Relaxed point defects in Sr3Ti2O7 (I4/mmm)

Each is one defect in a periodic cell, named by the atoms that it adds and removes. Nearby atoms may have rearranged, and its site needn't be the most stable one. Unless it was free, the lattice is the bulk crystal's, which may come from another functional.

Sr in place of one O atom (O62Sr28Ti18, charge +4), loosely relaxed in r2SCAN+rVV10:
108
Lattice="11.6716 0 0 0 11.6716 0 5.8358 5.8358 10.144" pbc="T T T"
Sr 7.771 -0.001 0
O 5.787 1.876 0
O 9.738 1.969 -0.001
Sr 3.636 3.364 0
Sr 7.886 3.821 0.001
O 2.459 5.836 0
Sr 4.872 5.832 0
O 9.693 5.836 0
Sr 11.662 7.823 0
Sr 7.886 7.851 0
Sr 3.633 8.31 0
O 9.737 9.704 0.001
O 5.787 9.794 0
O 1.871 9.869 0
Sr 3.851 11.67 -0.001
O 5.774 4.038 1.726
O 5.775 7.633 1.724
O 11.726 5.836 1.801
O 7.757 1.998 1.918
O 1.951 3.879 1.887
O 7.755 5.834 1.881
Ti 9.788 5.835 1.946
O 1.95 7.793 1.889
O 7.756 9.675 1.919
O 9.671 11.672 1.912
Ti 1.884 1.911 2.037
O 3.874 1.891 1.957
Ti 5.837 1.935 1.973
Ti 9.709 1.944 1.97
O 11.647 1.94 1.98
O 9.743 3.894 1.951
Ti 2.002 5.835 1.99
O 9.742 7.778 1.952
Ti 5.836 9.734 1.973
Ti 9.708 9.725 1.97
O 11.646 9.732 1.981
Ti 1.884 9.758 2.04
O 3.874 9.779 1.958
O 5.871 11.672 2.032
O 1.904 11.671 2.063
O 3.969 5.836 2.253
Ti 5.961 5.835 2.423
Sr 11.68 3.9 3.748
Sr 11.678 7.769 3.748
Sr 11.585 11.672 3.662
Sr 3.831 3.803 3.755
Sr 7.89 3.819 3.774
Sr 3.831 7.868 3.755
Sr 7.889 7.852 3.772
Sr 3.882 11.671 3.752
Sr 7.796 11.673 3.755
O 9.781 5.835 3.897
O 13.521 5.835 3.908
O 5.829 9.582 3.888
O 13.628 9.654 3.938
O 9.679 9.759 3.926
O 9.68 13.585 3.925
O 13.628 13.689 3.936
O 5.83 13.763 3.888
O 6.127 5.835 4.16
O 11.961 11.672 5.983
O 7.793 3.82 6.207
O 3.843 3.921 6.219
O 3.842 7.75 6.218
O 7.794 7.853 6.205
O 3.947 11.672 6.246
O 7.685 11.673 6.235
O 11.667 3.744 6.256
O 11.669 7.925 6.256
Sr 9.723 5.836 6.392
Sr 13.634 5.835 6.389
Sr 9.668 9.64 6.391
Sr 5.845 9.738 6.395
Sr 13.725 9.657 6.37
Sr 5.846 13.608 6.394
Sr 9.666 13.705 6.389
Sr 13.725 13.686 6.369
Sr 5.746 5.835 6.481
Ti 11.798 11.672 7.719
O 9.806 11.673 7.891
O 7.742 5.836 8.079
O 11.71 5.835 8.112
Ti 7.721 7.749 8.103
Ti 7.721 15.596 8.107
O 15.506 5.836 8.233
O 9.711 7.728 8.185
O 5.812 7.775 8.161
Ti 11.673 7.772 8.171
O 13.593 7.834 8.226
Ti 15.546 7.782 8.174
O 15.58 9.729 8.191
Ti 7.837 11.673 8.155
Ti 15.624 11.672 8.196
O 15.58 13.614 8.192
O 13.593 15.508 8.225
O 5.811 15.569 8.163
O 9.711 15.616 8.187
Ti 11.673 15.57 8.171
Ti 15.545 15.564 8.175
O 7.787 9.714 8.255
O 5.89 11.672 8.342
O 13.592 11.672 8.26
O 7.787 13.63 8.256
O 11.613 9.875 8.418
O 11.612 13.467 8.42
Sr 17.483 5.836 10.143
O 7.708 7.64 10.143
Sr 17.499 9.684 10.142

Sr in place of one Ti atom (O63Sr28Ti17, charge -2), loosely relaxed in r2SCAN+rVV10:
108
Lattice="11.6716 0 0 0 11.6716 0 5.8358 5.8358 10.144" pbc="T T T"
O 9.754 1.905 0.005
O 1.968 1.982 0.012
Sr 7.782 3.837 0.032
Sr 3.885 3.867 0.008
Sr 7.777 7.833 0.024
O 1.967 9.69 0.011
O 9.745 9.765 0.002
Sr 0.006 11.67 0.001
Sr 3.882 11.671 0.015
Sr 7.753 11.67 0.009
O 5.787 1.827 0.06
O 1.807 5.843 0.071
O 5.794 9.866 0.062
O 6.104 5.825 0.168
O 7.78 1.94 1.908
O 9.726 3.899 1.885
Ti 1.926 5.835 1.939
O 3.886 5.836 1.886
O 11.633 5.836 1.947
O 9.723 7.773 1.885
O 7.78 9.731 1.911
O 1.958 11.672 1.902
O 3.884 1.945 1.996
Ti 5.829 1.936 1.987
Ti 1.951 1.95 1.987
Ti 9.715 1.954 1.997
O 11.67 1.953 1.957
O 1.946 3.888 1.973
O 5.824 3.875 1.967
Ti 5.842 5.833 1.958
Ti 9.687 5.835 1.972
O 1.944 7.785 1.98
O 5.826 7.797 1.952
Ti 1.953 9.712 1.985
O 3.884 9.723 1.99
Ti 5.83 9.732 1.981
Ti 9.715 9.712 1.995
O 11.668 9.717 1.953
O 9.72 11.671 2.018
O 7.798 5.835 2.149
O 5.834 11.674 2.09
Sr 3.914 3.928 3.737
Sr 11.653 3.922 3.727
Sr 3.915 7.741 3.735
Sr 11.654 7.748 3.731
Sr 11.7 11.668 3.659
Sr 7.747 3.894 3.758
Sr 7.747 7.778 3.755
Sr 3.91 11.668 3.777
Sr 7.773 11.67 3.766
O 9.794 5.836 3.948
O 13.611 5.833 3.938
O 9.649 9.585 3.901
O 13.614 9.757 3.936
O 13.615 13.591 3.936
O 9.646 13.761 3.9
O 5.761 5.841 3.992
O 5.885 9.665 3.953
O 5.891 13.676 3.956
O 11.02 11.678 5.799
O 4.323 11.667 6.135
O 3.887 3.894 6.202
O 7.789 3.941 6.217
O 11.688 3.907 6.195
O 7.791 7.73 6.218
O 3.893 7.771 6.203
O 11.684 7.75 6.194
O 7.754 11.672 6.228
Sr 9.65 9.735 6.345
Sr 9.665 13.623 6.343
Sr 5.841 5.834 6.41
Sr 9.706 5.842 6.397
Sr 13.636 5.836 6.392
Sr 13.676 9.536 6.376
Sr 5.826 9.714 6.398
Sr 5.833 13.623 6.4
Sr 13.672 13.804 6.371
O 13.872 11.678 7.516
Sr 11.686 11.667 7.978
Ti 11.636 7.738 8.149
Ti 15.574 11.671 8.105
Ti 11.646 15.609 8.146
O 11.636 5.838 8.198
O 15.682 5.827 8.182
O 13.667 7.604 8.212
O 5.852 7.762 8.208
Ti 7.757 7.791 8.174
O 9.723 7.827 8.186
Ti 15.553 7.752 8.196
O 7.712 9.707 8.179
O 15.56 9.693 8.205
Ti 7.735 11.673 8.156
O 7.757 13.632 8.178
O 15.562 13.645 8.205
O 5.857 15.562 8.208
Ti 7.772 15.562 8.171
O 9.721 15.556 8.185
Ti 15.564 15.586 8.193
O 13.655 15.704 8.206
O 7.803 5.839 8.251
O 11.922 9.497 8.324
O 5.822 11.68 8.329
O 11.827 13.839 8.364
O 9.511 11.629 8.494
Sr 17.484 9.735 10.134
O 15.357 11.671 10.104
Sr 9.727 13.626 10.134
Sr 17.487 13.611 10.137

Sr in place of one Ti atom (O63Sr28Ti17, charge -1, atomic moments summing to 0.9 μB), relaxed in r2SCAN+rVV10:
108
Lattice="11.6716 0 0 0 11.6716 0 5.8358 5.8358 10.144" pbc="T T T"
O 9.737 1.904 0.019
O 1.968 1.967 0.013
Sr 0.008 3.862 0.012
O 1.868 5.836 0.034
Sr 0.008 7.81 0.013
O 1.969 9.702 0.013
O 9.734 9.767 0.019
Sr 0.011 11.671 0.016
Sr 3.883 11.671 0.018
Sr 7.746 11.671 0.03
O 5.8 1.852 0.065
Sr 7.757 3.781 0.079
Sr 7.758 7.89 0.079
O 5.8 9.822 0.067
O 6.024 5.831 0.156
O 7.776 1.931 1.941
O 1.935 3.893 1.949
O 9.719 3.909 1.872
Ti 1.929 5.835 1.942
O 3.876 5.834 1.912
O 11.619 5.834 1.868
O 9.719 7.762 1.871
O 7.775 9.736 1.943
O 1.966 11.671 1.923
Ti 5.819 1.936 1.996
Ti 9.715 1.949 2.019
Ti 1.952 1.959 1.979
O 3.883 1.953 1.989
O 11.667 1.952 1.953
O 5.828 3.874 1.982
Ti 5.843 5.834 1.966
Ti 9.679 5.835 2.02
O 1.934 7.778 1.952
O 5.827 7.796 1.979
Ti 1.953 9.709 1.979
O 3.883 9.715 1.988
Ti 5.819 9.733 1.993
Ti 9.715 9.72 2.019
O 11.666 9.718 1.952
O 9.722 11.671 2.043
O 7.784 5.836 2.147
O 5.817 11.671 2.069
Sr 3.916 3.927 3.737
Sr 11.657 3.919 3.725
Sr 3.92 7.741 3.736
Sr 11.655 7.752 3.726
Sr 3.871 11.671 3.732
Sr 11.718 11.67 3.678
Sr 7.73 3.881 3.771
Sr 7.727 7.79 3.77
Sr 7.752 11.67 3.781
O 9.796 5.835 3.932
O 13.573 5.835 3.914
O 9.661 9.56 3.908
O 13.615 9.717 3.925
O 13.613 13.626 3.925
O 9.66 13.783 3.908
O 5.753 5.835 3.997
O 5.861 9.694 3.972
O 5.863 13.648 3.972
O 11.026 11.674 5.814
O 4.259 11.672 6.124
O 3.906 3.918 6.214
O 7.774 3.926 6.227
O 11.682 3.954 6.197
O 3.905 7.749 6.214
O 7.777 7.745 6.227
O 11.683 7.71 6.197
O 7.678 11.67 6.24
Sr 13.675 9.421 6.338
Sr 13.677 13.919 6.337
Sr 5.834 5.836 6.418
Sr 9.71 5.836 6.402
Sr 13.633 5.834 6.389
Sr 5.83 9.683 6.427
Sr 9.667 9.752 6.36
Sr 9.664 13.591 6.359
Sr 5.831 13.658 6.427
O 14.038 11.67 7.086
Sr 11.873 11.67 7.936
O 7.818 5.835 8.243
O 11.595 5.834 8.241
O 15.721 5.834 8.212
O 13.666 7.566 8.216
Ti 11.637 7.73 8.157
Ti 15.552 7.744 8.226
O 5.855 7.791 8.229
Ti 7.766 7.789 8.177
O 9.727 7.845 8.191
O 7.727 9.72 8.197
O 15.511 9.699 8.211
Ti 7.782 11.674 8.183
Ti 15.591 11.672 8.221
O 7.731 13.622 8.197
O 15.509 13.639 8.215
O 5.855 15.546 8.23
O 9.726 15.498 8.19
Ti 7.767 15.559 8.177
Ti 11.637 15.611 8.153
Ti 15.551 15.601 8.225
O 13.663 15.771 8.214
O 11.956 9.494 8.303
O 5.773 11.671 8.338
O 9.588 11.667 8.344
O 11.946 13.846 8.312
O 15.186 11.669 10.046
Sr 9.752 9.738 10.129
Sr 9.755 13.604 10.128

Ti in place of one O atom (O62Sr27Ti19, charge +4), loosely relaxed in r2SCAN+rVV10:
108
Lattice="11.6716 0 0 0 11.6716 0 5.8358 5.8358 10.144" pbc="T T T"
O 6.019 1.946 0.016
O 9.777 5.816 0.021
O 5.841 5.853 0.009
O 5.839 9.711 0.007
O 9.775 9.75 0.022
O 0.851 1.947 0.583
Ti 10.638 1.951 0.771
O 3.842 1.946 1.658
O 10.096 3.58 1.838
O 10.108 11.991 1.833
O 1.963 3.898 1.929
O 5.804 3.891 1.944
O 7.847 5.706 1.915
Ti 5.858 5.843 1.92
O 3.935 5.872 1.946
O 11.704 5.889 1.947
O 5.969 7.781 1.938
O 3.932 9.689 1.947
Ti 5.862 9.718 1.922
O 11.701 9.672 1.946
O 7.843 9.858 1.912
O 1.962 11.665 1.927
O 5.799 11.672 1.945
Ti 2.077 1.943 2.036
Ti 5.808 1.944 1.974
Ti 2.008 5.87 1.985
Ti 9.77 5.862 1.953
O 1.99 7.781 1.972
O 9.694 7.785 2.01
Ti 2.007 9.692 1.985
Ti 9.77 9.695 1.953
O 7.677 1.943 2.356
Ti 9.474 1.943 2.727
Sr 3.925 3.953 3.748
Sr 3.959 7.78 3.722
Sr 7.771 7.782 3.725
Sr 3.917 11.611 3.749
Sr 11.783 4.021 3.809
Sr 7.603 4.083 3.82
Sr 11.721 7.779 3.752
Sr 7.607 11.47 3.818
Sr 11.788 11.54 3.809
O 9.727 5.684 3.877
O 5.881 5.858 3.932
O 13.649 5.853 3.923
O 5.875 9.706 3.931
O 13.649 9.707 3.921
O 9.729 9.89 3.876
O 5.511 13.616 3.908
O 13.551 13.621 3.865
O 10.43 13.616 4.243
O 3.957 7.784 6.13
O 3.866 3.883 6.207
O 7.795 3.954 6.21
O 11.75 3.96 6.244
O 7.806 7.78 6.216
O 11.413 7.783 6.212
O 7.798 11.613 6.209
O 11.747 11.602 6.246
O 3.869 11.678 6.206
Sr 5.81 5.809 6.41
Sr 9.763 5.823 6.39
Sr 13.622 5.801 6.383
Sr 9.757 9.74 6.388
Sr 5.817 9.752 6.408
Sr 13.619 9.764 6.378
Sr 5.792 13.619 6.373
Sr 13.615 13.615 6.382
Sr 9.804 13.618 6.488
O 13.55 7.784 7.879
Ti 7.757 7.782 8.04
Ti 15.54 7.785 7.996
Ti 7.831 11.701 8.109
Ti 11.708 11.667 8.144
Ti 15.559 11.68 8.126
O 7.813 13.618 8.119
Ti 7.83 15.535 8.111
Ti 11.708 15.569 8.145
Ti 15.561 15.559 8.127
O 11.655 5.842 8.226
O 15.577 5.833 8.157
O 5.793 7.783 8.223
Ti 11.683 7.782 8.151
O 11.653 9.723 8.226
O 15.578 9.735 8.154
O 5.853 11.726 8.154
O 9.745 11.67 8.173
O 13.632 11.672 8.233
O 11.698 13.618 8.183
O 15.544 13.619 8.206
O 5.852 15.51 8.157
O 9.744 15.567 8.171
O 13.632 15.563 8.233
O 7.765 5.861 8.277
O 7.768 9.706 8.279
O 9.627 7.782 8.432
O 15.009 7.784 9.909
Sr 6.005 10.139 10.044
Sr 6.004 17.099 10.05
Sr 9.801 9.81 10.103
Sr 13.585 9.77 10.104
O 7.828 11.753 10.13
Sr 5.886 13.617 10.103
Sr 9.744 13.619 10.116
Sr 13.643 13.616 10.104
O 7.828 15.484 10.129
Sr 9.801 17.425 10.102
Sr 13.591 17.465 10.105

Ti in place of one O atom (O62Sr27Ti19, charge +6), loosely relaxed in r2SCAN+rVV10:
108
Lattice="11.6716 0 0 0 11.6716 0 5.8358 5.8358 10.144" pbc="T T T"
O 5.827 1.921 0.028
Sr 11.633 3.829 0.035
O 9.667 5.703 0.003
O 1.957 9.822 0.041
O 9.647 9.805 0.029
Sr 3.919 11.665 0.035
Sr 7.726 11.664 0.027
Sr 11.641 11.672 0.013
O 1.989 1.91 0.052
O 9.668 1.919 0.056
Sr 3.929 3.806 0.076
Sr 7.755 3.81 0.053
Sr 3.84 7.844 0.108
Sr 7.799 7.8 0.083
Sr 11.649 7.821 0.076
Ti 1.924 1.916 1.842
O 11.68 5.834 1.821
Ti 9.73 1.92 1.867
O 11.666 1.923 1.936
O 5.832 3.882 1.912
O 7.743 5.813 1.862
O 1.954 7.764 1.894
O 9.686 7.758 1.873
O 11.656 9.677 1.899
O 5.828 11.644 1.927
O 1.949 3.844 2.043
O 9.704 3.846 2.039
Ti 1.97 5.831 1.988
O 3.901 5.819 2.014
Ti 5.811 5.841 2.032
Ti 9.689 5.833 1.968
O 5.831 7.766 1.977
Ti 1.958 9.704 2.021
O 3.893 9.709 1.962
O 7.752 9.713 1.952
Ti 9.694 9.696 2.003
Ti 5.831 1.919 2.058
O 7.811 1.924 2.131
Ti 5.833 9.702 2.057
O 1.949 11.677 2.079
O 9.698 11.673 2.066
O 3.848 1.929 2.154
Sr 11.666 4.058 3.585
Sr 11.651 11.439 3.606
Sr 11.656 7.742 3.741
Sr 3.912 3.927 3.761
Sr 7.74 3.934 3.751
Sr 7.787 7.749 3.754
Sr 3.858 7.756 3.758
Sr 3.909 11.612 3.778
Sr 7.775 11.62 3.8
O 5.865 5.799 3.917
O 9.711 5.863 3.889
O 13.581 5.868 3.911
O 9.697 9.631 3.912
O 13.597 9.638 3.935
O 5.835 9.742 3.951
O 5.85 13.589 3.981
O 10.2 13.582 4.33
O 13.021 13.528 4.408
Ti 11.588 13.556 5.529
O 11.615 3.735 6.06
O 11.489 11.681 6.12
O 3.892 7.769 6.229
O 7.746 7.789 6.232
O 11.669 7.772 6.24
O 3.953 3.862 6.261
O 7.647 3.909 6.259
Sr 9.715 9.654 6.345
O 3.965 11.68 6.284
Sr 5.823 5.795 6.418
Sr 9.703 5.801 6.393
Sr 13.595 5.79 6.404
Sr 5.8 9.696 6.41
Sr 13.6 9.667 6.392
O 7.945 11.648 6.379
Sr 5.804 13.681 6.466
Sr 9.146 13.759 6.545
Sr 14.114 13.64 6.569
O 11.453 13.547 7.751
O 11.685 5.759 8.141
Ti 7.778 7.798 8.105
Ti 15.529 7.769 8.108
O 11.518 9.798 8.148
O 15.514 5.839 8.212
O 7.733 5.861 8.22
O 9.72 7.687 8.209
Ti 11.64 7.741 8.163
O 13.585 7.802 8.218
O 7.955 9.719 8.24
O 15.492 9.698 8.202
Ti 11.799 11.669 8.181
O 13.592 11.719 8.178
O 13.582 15.437 8.168
Ti 11.638 15.524 8.233
O 9.674 15.574 8.19
O 5.824 7.836 8.26
O 5.828 11.509 8.304
Ti 7.606 11.617 8.285
Ti 15.575 11.607 8.267
O 5.807 15.595 8.31
Ti 15.571 15.603 8.285
Ti 7.723 15.665 8.308
O 7.71 13.558 8.375
O 15.68 13.574 8.358
O 11.441 11.812 9.97
O 8.033 11.574 10.12
O 11.651 15.414 10.072

Ti in place of one O atom (O62Sr27Ti19, charge +5, atomic moments summing to 0.9 μB), loosely relaxed in r2SCAN+rVV10:
108
Lattice="11.6716 0 0 0 11.6716 0 5.8358 5.8358 10.144" pbc="T T T"
O 5.982 1.948 0.012
O 5.833 5.844 0.018
O 2.028 5.979 0.013
O 2.028 9.586 0.013
O 5.831 9.719 0.018
O 9.764 5.806 0.055
O 9.762 9.76 0.057
O 1.238 1.95 0.291
Ti 10.97 1.952 0.258
O 10.466 3.388 1.678
O 10.48 12.192 1.679
O 3.864 1.946 1.787
O 1.949 3.9 1.933
O 7.853 5.636 1.927
Ti 5.886 5.829 1.946
Ti 5.886 9.73 1.947
O 7.852 9.922 1.929
O 1.95 11.664 1.932
Ti 2.086 1.943 2.016
Ti 5.827 1.943 1.96
O 5.807 3.879 1.953
Ti 2.032 5.877 2.03
O 3.946 5.858 1.988
Ti 9.761 5.91 1.977
O 11.695 5.944 1.973
O 2.02 7.781 2.047
O 6.009 7.781 1.958
Ti 9.759 9.638 1.978
O 11.693 9.62 1.971
Ti 2.032 9.682 2.028
O 3.945 9.705 1.99
O 5.808 11.683 1.952
O 9.62 7.777 2.095
O 7.756 1.942 2.212
Ti 9.549 1.95 2.372
Sr 3.992 7.78 3.736
Sr 3.938 3.942 3.762
Sr 7.62 3.997 3.843
Sr 11.764 3.989 3.795
Sr 7.707 7.775 3.816
Sr 11.757 7.784 3.789
Sr 3.944 11.619 3.763
Sr 7.62 11.565 3.842
Sr 11.76 11.568 3.795
O 13.418 13.615 3.847
O 9.726 5.572 3.866
O 9.722 9.987 3.865
O 5.661 13.62 3.919
O 5.898 5.844 3.952
O 13.636 5.831 3.957
O 5.901 9.716 3.952
O 13.636 9.736 3.955
O 9.947 13.621 4.103
O 4.012 7.784 6.127
O 3.859 3.845 6.214
O 11.711 3.903 6.234
O 7.774 3.971 6.22
O 11.325 7.78 6.224
O 7.779 11.594 6.219
O 3.856 11.72 6.214
O 11.712 11.665 6.234
O 7.684 7.786 6.343
Sr 13.576 5.743 6.379
Sr 5.812 5.828 6.447
Sr 9.709 5.81 6.39
Sr 5.808 9.739 6.445
Sr 9.714 9.754 6.391
Sr 13.576 9.82 6.377
Sr 5.784 13.617 6.387
Sr 13.608 13.621 6.383
Sr 9.801 13.618 6.453
O 13.499 7.783 7.851
Ti 15.397 7.78 7.952
O 15.503 5.825 8.119
Ti 11.611 7.783 8.14
O 15.503 9.741 8.122
Ti 7.838 11.713 8.099
Ti 11.689 11.68 8.149
Ti 15.552 11.681 8.13
O 7.809 13.619 8.096
Ti 7.837 15.525 8.1
Ti 15.552 15.553 8.129
O 11.631 5.842 8.211
Ti 7.738 7.782 8.203
O 11.631 9.725 8.209
O 5.839 11.745 8.168
O 9.734 11.663 8.172
O 13.609 11.688 8.232
O 11.662 13.618 8.207
O 15.523 13.619 8.248
O 5.837 15.494 8.169
O 9.734 15.575 8.171
Ti 11.689 15.556 8.15
O 13.609 15.55 8.234
O 7.733 5.846 8.308
O 7.733 9.721 8.306
O 5.647 7.782 8.439
O 9.596 7.783 8.467
O 15.052 7.781 9.945
Sr 9.788 9.828 10.13
Sr 13.57 9.775 10.069
Sr 6.059 10.285 10.1
Sr 5.912 13.618 10.1
Sr 9.761 13.616 10.142
Sr 13.612 13.616 10.093
Sr 6.058 16.953 10.101
Sr 9.787 17.407 10.131
Sr 13.569 17.46 10.072

Ti in place of one Sr atom (O63Sr26Ti19, charge +2), relaxed in r2SCAN+rVV10:
108
Lattice="11.6716 0 0 0 11.6716 0 5.8358 5.8358 10.144" pbc="T T T"
O 1.81 1.922 0.028
O 9.865 2.025 0.035
Sr 3.816 3.847 0.034
O 5.83 5.812 0.006
O 9.662 5.837 0.027
Sr 3.826 7.824 0.037
Sr 7.802 7.796 0.002
O 9.786 9.64 0.036
O 1.88 9.731 0.007
Sr 0.026 11.659 0.011
Sr 3.868 11.665 0.004
O 9.647 11.672 1.818
Ti 9.698 1.941 1.85
O 3.915 1.992 1.855
O 1.836 3.853 1.915
O 11.671 5.847 1.898
O 5.866 7.743 1.942
O 1.897 7.779 1.914
O 3.929 9.665 1.873
Ti 9.711 9.746 1.874
O 2.149 11.66 1.948
O 5.847 11.67 1.884
Ti 5.797 1.96 1.95
O 7.827 1.985 1.957
O 5.868 3.908 1.961
Ti 1.938 5.84 1.965
O 3.902 5.809 1.981
O 7.806 5.812 1.964
Ti 9.748 5.843 2.016
Ti 5.804 9.707 1.96
O 7.82 9.681 2.016
Ti 1.926 1.89 2.077
O 9.843 3.827 2.089
Ti 5.845 5.828 2.079
O 9.792 7.823 2.109
Ti 1.918 9.78 2.062
O 11.681 9.952 2.141
O 11.664 1.553 2.339
Sr 3.891 3.887 3.741
Sr 3.887 7.783 3.731
Sr 7.668 11.663 3.727
Ti 10.953 11.773 3.75
Sr 7.782 3.883 3.751
Sr 11.735 3.908 3.766
Sr 7.755 7.756 3.751
Sr 11.738 7.791 3.754
Sr 3.908 11.666 3.759
O 9.749 5.812 3.946
O 13.591 5.825 3.918
O 13.808 9.593 3.92
O 5.824 9.717 3.911
O 5.838 13.61 3.898
O 13.862 13.736 3.923
O 5.883 5.835 3.964
O 9.847 10.215 3.984
O 9.727 13.184 4.011
O 11.699 11.784 5.389
O 3.906 3.942 6.21
O 7.817 3.861 6.215
O 11.663 3.894 6.219
O 3.874 7.735 6.204
O 7.84 7.812 6.213
O 11.66 7.765 6.215
O 3.929 11.666 6.223
O 7.685 11.656 6.222
Sr 13.597 9.755 6.342
Sr 13.582 13.585 6.338
Sr 5.87 5.827 6.421
Sr 9.716 5.838 6.414
Sr 13.589 5.836 6.394
Sr 5.846 9.735 6.393
Sr 9.706 9.719 6.409
Sr 5.85 13.611 6.393
Sr 9.716 13.631 6.43
O 9.768 11.669 8.049
O 5.833 7.789 8.128
Ti 15.56 7.782 8.086
O 11.675 9.774 8.057
Ti 7.778 11.674 8.146
O 13.569 11.669 8.086
Ti 15.558 11.675 8.145
O 11.675 13.572 8.102
Ti 15.556 15.558 8.094
O 7.786 5.834 8.184
O 11.68 5.838 8.213
Ti 7.761 7.782 8.197
Ti 11.662 7.79 8.163
O 13.635 7.788 8.213
O 7.791 9.728 8.216
O 15.549 9.727 8.185
O 7.796 13.607 8.209
O 15.547 13.613 8.18
O 5.832 15.55 8.173
Ti 7.769 15.563 8.197
O 9.738 15.555 8.249
Ti 11.667 15.559 8.164
O 13.634 15.558 8.191
O 15.566 5.836 8.268
O 9.73 7.789 8.268
O 5.83 11.675 8.258
Ti 11.659 11.671 8.372
Sr 13.568 5.829 10.104
O 11.744 7.858 10.122
Sr 13.636 9.721 10.134
Sr 5.861 9.781 10.102
O 7.868 11.662 10.131
Sr 5.861 13.599 10.12
O 11.759 15.501 10.128
